Relaxed structures from a DFT study of Al(CH3)3 adsorbed on Mo(111)

They can include metastable forms and reference structures, such as a clean host or a free molecule. Learned potentials proposed many of the starting structures, and made any amorphous part.

A slab (AlC3H9Mo84), relaxed in rev-vdW-DF2 with the first 42 atoms held:
97
Lattice="11.7814 0 0 -5.8907 10.203 0 0 0 27.5" pbc="T T F"
Mo 9.257 0.486 6
Mo 1.683 1.943 6
Mo 5.891 3.401 6
Mo -1.683 4.859 6
Mo 2.525 6.316 6
Mo 6.732 7.774 6
Mo -0.841 9.231 6
Mo 6.732 0.972 6.909
Mo -0.841 2.429 6.909
Mo 3.366 3.887 6.909
Mo 7.574 5.344 6.909
Mo 0 6.802 6.909
Mo 4.208 8.26 6.909
Mo -3.366 9.717 6.909
Mo 0 0 7.818
Mo 4.208 1.458 7.818
Mo 8.415 2.915 7.818
Mo 0.842 4.373 7.818
Mo 5.049 5.83 7.818
Mo -2.525 7.288 7.818
Mo 1.683 8.745 7.818
Mo 9.257 0.486 8.727
Mo 1.683 1.943 8.727
Mo 5.891 3.401 8.727
Mo -1.683 4.859 8.727
Mo 2.525 6.316 8.727
Mo 6.732 7.774 8.727
Mo -0.841 9.231 8.727
Mo 6.732 0.972 9.636
Mo -0.841 2.429 9.636
Mo 3.366 3.887 9.636
Mo 7.574 5.344 9.636
Mo 0 6.802 9.636
Mo 4.208 8.26 9.636
Mo -3.366 9.717 9.636
Mo 0 0 10.545
Mo 4.208 1.458 10.545
Mo 8.415 2.915 10.545
Mo 0.842 4.373 10.545
Mo 5.049 5.83 10.545
Mo -2.525 7.288 10.545
Mo 1.683 8.745 10.545
Mo 9.261 0.489 11.469
Mo 1.685 1.94 11.468
Mo 5.892 3.397 11.47
Mo -1.689 4.86 11.468
Mo 2.524 6.316 11.456
Mo 6.736 7.776 11.467
Mo -0.845 9.233 11.469
Mo 6.728 0.966 12.402
Mo -0.842 2.422 12.401
Mo 3.365 3.881 12.394
Mo 7.573 5.342 12.4
Mo -0.003 6.798 12.394
Mo 4.207 8.255 12.394
Mo -3.368 9.713 12.404
Mo 0.835 4.369 13.249
Mo 4.204 1.466 13.293
Mo 8.411 2.913 13.297
Mo 5.049 5.829 13.252
Mo -2.519 7.282 13.295
Mo 1.677 8.746 13.251
Mo 5.876 10.198 13.293
Mo 2.521 6.31 14.183
Mo 9.216 0.465 14.282
Mo 1.655 1.953 14.282
Mo 5.888 3.435 14.284
Mo -1.658 4.835 14.28
Mo 6.728 7.747 14.279
Mo -0.827 9.241 14.285
Mo 6.721 0.969 15.029
Mo -0.846 2.421 15.029
Mo 3.349 3.89 15.031
Mo 7.571 5.345 15.028
Mo 0.006 6.802 15.031
Mo 4.202 8.242 15.027
Mo -3.374 9.714 15.015
Mo 4.19 1.467 15.735
Mo 8.408 2.91 15.738
Mo -2.523 7.283 15.736
Mo 5.873 10.187 15.735
Mo 0.85 4.372 15.848
Mo 5.026 5.843 15.847
Mo 1.659 8.719 15.842
Al 2.51 6.31 16.871
H 4.952 4.894 17.948
H 2.515 9.127 17.948
H 0.068 4.898 17.953
C 1.18 4.977 18.024
C 4.329 5.819 18.02
C 2.024 8.126 18.02
H 1.589 4.009 18.368
H 4.963 6.655 18.369
H 0.981 8.258 18.363
H 3.638 5.576 18.846
H 1.315 5.693 18.852
H 2.574 7.651 18.851

A slab (AlC3H9Mo84), relaxed in rev-vdW-DF2 with the first 42 atoms held:
97
Lattice="11.7814 0 0 -5.8907 10.203 0 0 0 27.5" pbc="T T F"
Mo 9.257 0.486 6
Mo 1.683 1.943 6
Mo 5.891 3.401 6
Mo -1.683 4.859 6
Mo 2.525 6.316 6
Mo 6.732 7.774 6
Mo -0.841 9.231 6
Mo 6.732 0.972 6.909
Mo -0.841 2.429 6.909
Mo 3.366 3.887 6.909
Mo 7.574 5.344 6.909
Mo 0 6.802 6.909
Mo 4.208 8.26 6.909
Mo -3.366 9.717 6.909
Mo 0 0 7.818
Mo 4.208 1.458 7.818
Mo 8.415 2.915 7.818
Mo 0.842 4.373 7.818
Mo 5.049 5.83 7.818
Mo -2.525 7.288 7.818
Mo 1.683 8.745 7.818
Mo 9.257 0.486 8.727
Mo 1.683 1.943 8.727
Mo 5.891 3.401 8.727
Mo -1.683 4.859 8.727
Mo 2.525 6.316 8.727
Mo 6.732 7.774 8.727
Mo -0.841 9.231 8.727
Mo 6.732 0.972 9.636
Mo -0.841 2.429 9.636
Mo 3.366 3.887 9.636
Mo 7.574 5.344 9.636
Mo 0 6.802 9.636
Mo 4.208 8.26 9.636
Mo -3.366 9.717 9.636
Mo 0 0 10.545
Mo 4.208 1.458 10.545
Mo 8.415 2.915 10.545
Mo 0.842 4.373 10.545
Mo 5.049 5.83 10.545
Mo -2.525 7.288 10.545
Mo 1.683 8.745 10.545
Mo 9.258 0.484 11.467
Mo 1.686 1.941 11.469
Mo 5.891 3.394 11.467
Mo -1.684 4.859 11.466
Mo 2.52 6.321 11.465
Mo 6.73 7.776 11.46
Mo -0.84 9.232 11.474
Mo 6.726 0.96 12.396
Mo -0.847 2.419 12.391
Mo 3.367 3.881 12.379
Mo 7.574 5.339 12.384
Mo -0.002 6.803 12.398
Mo 4.205 8.259 12.397
Mo -3.357 9.707 12.378
Mo 4.189 1.436 13.307
Mo 8.408 2.914 13.284
Mo 0.839 4.382 13.291
Mo 5.037 5.82 13.258
Mo -2.532 7.296 13.279
Mo 1.693 8.741 13.307
Mo -5.887 10.197 13.306
Mo 1.671 1.941 14.218
Mo 6.73 7.763 14.175
Mo 9.248 0.483 14.28
Mo 5.861 3.388 14.261
Mo -1.684 4.874 14.267
Mo 2.546 6.311 14.268
Mo -0.866 9.198 14.292
Mo 6.711 0.964 15.019
Mo -0.842 2.436 15.007
Mo 3.352 3.883 15.016
Mo 7.554 5.326 15.014
Mo 0 6.804 15.031
Mo 4.224 8.261 15.066
Mo -3.392 9.696 15.12
Mo 8.401 2.908 15.73
Mo 0.832 4.381 15.735
Mo 0.022 0.029 15.812
Mo 4.241 1.51 15.765
Mo 5.033 5.756 15.841
Mo 1.693 8.754 15.757
Mo -2.529 7.197 15.863
Al 6.737 7.549 16.778
H 2.834 0.147 17.21
C 1.704 0.26 17.344
H 1.539 1.33 17.553
H 4.314 6.337 17.955
C -3.3 7.427 18.048
C 5.414 6.488 18.072
H -2.411 8.097 18.065
H -2.993 6.408 18.345
H -4.356 9.891 18.272
H 5.848 5.611 18.579
H 5.443 7.335 18.783
H -3.921 7.811 18.878

A slab (AlC3H9Mo84), relaxed in rev-vdW-DF2 with the first 42 atoms held:
97
Lattice="11.7814 0 0 -5.8907 10.203 0 0 0 27.5" pbc="T T F"
Mo 9.257 0.486 6
Mo 1.683 1.943 6
Mo 5.891 3.401 6
Mo -1.683 4.859 6
Mo 2.525 6.316 6
Mo 6.732 7.774 6
Mo -0.841 9.231 6
Mo 6.732 0.972 6.909
Mo -0.841 2.429 6.909
Mo 3.366 3.887 6.909
Mo 7.574 5.344 6.909
Mo 0 6.802 6.909
Mo 4.208 8.26 6.909
Mo -3.366 9.717 6.909
Mo 0 0 7.818
Mo 4.208 1.458 7.818
Mo 8.415 2.915 7.818
Mo 0.842 4.373 7.818
Mo 5.049 5.83 7.818
Mo -2.525 7.288 7.818
Mo 1.683 8.745 7.818
Mo 9.257 0.486 8.727
Mo 1.683 1.943 8.727
Mo 5.891 3.401 8.727
Mo -1.683 4.859 8.727
Mo 2.525 6.316 8.727
Mo 6.732 7.774 8.727
Mo -0.841 9.231 8.727
Mo 6.732 0.972 9.636
Mo -0.841 2.429 9.636
Mo 3.366 3.887 9.636
Mo 7.574 5.344 9.636
Mo 0 6.802 9.636
Mo 4.208 8.26 9.636
Mo -3.366 9.717 9.636
Mo 0 0 10.545
Mo 4.208 1.458 10.545
Mo 8.415 2.915 10.545
Mo 0.842 4.373 10.545
Mo 5.049 5.83 10.545
Mo -2.525 7.288 10.545
Mo 1.683 8.745 10.545
Mo 9.25 0.479 11.461
Mo 1.692 1.941 11.46
Mo 5.885 3.402 11.47
Mo -1.687 4.867 11.46
Mo 2.529 6.321 11.472
Mo 6.733 7.768 11.472
Mo -0.842 9.232 11.476
Mo -0.842 2.425 12.303
Mo 6.731 0.973 12.405
Mo 3.36 3.888 12.405
Mo 7.568 5.334 12.404
Mo 0.002 6.792 12.405
Mo 4.212 8.256 12.407
Mo -3.374 9.71 12.405
Mo 11.774 0.005 13.252
Mo 4.208 1.456 13.302
Mo 8.419 2.911 13.256
Mo 0.832 4.364 13.254
Mo 5.044 5.83 13.308
Mo -2.533 7.289 13.302
Mo 1.674 8.741 13.301
Mo 9.243 0.472 14.23
Mo 1.688 1.939 14.229
Mo -1.697 4.863 14.228
Mo 5.912 3.393 14.287
Mo 2.499 6.289 14.289
Mo 6.713 7.795 14.291
Mo -0.85 9.226 14.306
Mo -0.848 2.422 14.895
Mo 6.765 0.998 15.043
Mo 3.324 3.882 15.037
Mo 7.585 5.31 15.037
Mo -0.003 6.746 15.039
Mo 4.212 8.288 15.039
Mo -3.421 9.732 15.039
Mo 4.208 1.453 15.735
Mo 5.038 5.826 15.739
Mo -2.541 7.29 15.735
Mo 1.666 8.731 15.735
Mo -0.033 0.07 15.857
Mo 8.476 2.896 15.859
Mo 0.776 4.305 15.855
Al -0.863 2.422 17.463
H 5.017 9.882 18.022
H 0.831 0.3 18.108
H 8.212 2.019 18.052
H 1.502 3.761 18.09
H 8.566 3.8 18.076
H 0.141 4.962 18.054
C -0.241 0.582 18.205
C 9.009 2.785 18.203
C 0.402 3.889 18.211
H -0.376 0.774 19.285
H 9.23 2.723 19.284
H 0.231 3.735 19.292
